Relaxed crystal structures

Y5C3H4 (R-3m), relaxed in r2SCAN:
{"group": "R-3m", "cell": {"a": 3.647, "c": 45.009}, "sites": [["Y", "3a", 0, 0, 0], ["Y", "6c", 0, 0, 0.2704], ["Y", "6c", 0, 0, 0.1366], ["C", "6c", 0, 0, 0.3675], ["C", "3b", 0, 0, 0.5], ["H", "6c", 0, 0, 0.2188], ["H", "6c", 0, 0, 0.0854]]}

Y2ThH9 (Immm), relaxed in r2SCAN:
{"group": "Immm", "cell": {"a": 3.482, "b": 10.489, "c": 6.061}, "sites": [["Th", "2a", 0, 0, 0], ["Y", "4g", 0, 0.3334, 0], ["H", "2c", 0.5, 0.5, 0], ["H", "4h", 0, 0.3405, 0.5], ["H", "4j", 0.5, 0, 0.2594], ["H", "8l", 0, 0.1691, 0.2537]]}

YH3 (I4/mmm), relaxed in r2SCAN:
{"group": "I4/mmm", "cell": {"a": 3.611, "c": 5.259}, "sites": [["Y", "2a", 0, 0, 0], ["H", "2b", 0, 0, 0.5], ["H", "4d", 0, 0.5, 0.25]]}

Y2ZrH8 (R-3m), relaxed in r2SCAN:
{"group": "R-3m", "cell": {"a": 3.561, "c": 28.455}, "sites": [["Zr", "3a", 0, 0, 0], ["Y", "6c", 0, 0, 0.2243], ["H", "6c", 0, 0, 0.3113], ["H", "6c", 0, 0, 0.0711], ["H", "6c", 0, 0, 0.1455], ["H", "6c", 0, 0, 0.4481]]}

Y2RuH6 (Fm-3m), relaxed in PBEsol:
{"group": "Fm-3m", "cell": {"a": 7.031}, "sites": [["Y", "8c", 0.25, 0.25, 0.25], ["Ru", "4a", 0, 0, 0], ["H", "24e", 0.2473, 0, 0]]}

Y3ZrH12 (Imm2), relaxed in r2SCAN:
{"group": "Imm2", "cell": {"a": 3.582, "b": 12.853, "c": 6.231}, "sites": [["Zr", "2a", 0, 0, 0], ["Y", "2b", 0, 0.5, 0.999], ["Y", "4d", 0, 0.2522, 0.3349], ["H", "2a", 0, 0, 0.6825], ["H", "2b", 0, 0.5, 0.6542], ["H", "4d", 0, 0.2587, 0.6677], ["H", "4d", 0, 0.1624, 0.9946], ["H", "4d", 0, 0.3286, 0.0052], ["H", "4d", 0, 0.0765, 0.315], ["H", "4d", 0, 0.4273, 0.3524]]}

YRhH4 (Cmcm), relaxed in PBEsol:
{"group": "Cmcm", "cell": {"a": 3.687, "b": 11.83, "c": 4.872}, "sites": [["Y", "4c", 0, 0.1352, 0.25], ["Rh", "4c", 0, 0.398, 0.25], ["H", "4c", 0, 0.9022, 0.25], ["H", "8f", 0, 0.3032, 0.5175], ["H", "4b", 0, 0.5, 0]]}

YRuH3 (Cmcm), relaxed in PBEsol:
{"group": "Cmcm", "cell": {"a": 3.623, "b": 11.327, "c": 4.749}, "sites": [["Y", "4c", 0, 0.1327, 0.25], ["Ru", "4c", 0, 0.4233, 0.25], ["H", "4c", 0, 0.9218, 0.25], ["H", "8f", 0, 0.3126, 0.4909]]}

YOsH3 (Cmcm), relaxed in PBEsol:
{"group": "Cmcm", "cell": {"a": 3.76, "b": 11.357, "c": 4.621}, "sites": [["Y", "4c", 0, 0.133, 0.25], ["Os", "4c", 0, 0.4282, 0.25], ["H", "4c", 0, 0.924, 0.25], ["H", "8f", 0, 0.3128, 0.4876]]}

YRuH3 (Cmcm), relaxed in r2SCAN:
{"group": "Cmcm", "cell": {"a": 3.605, "b": 11.506, "c": 4.839}, "sites": [["Y", "4c", 0, 0.1312, 0.25], ["Ru", "4c", 0, 0.4209, 0.25], ["H", "4c", 0, 0.922, 0.25], ["H", "8f", 0, 0.3132, 0.4882]]}
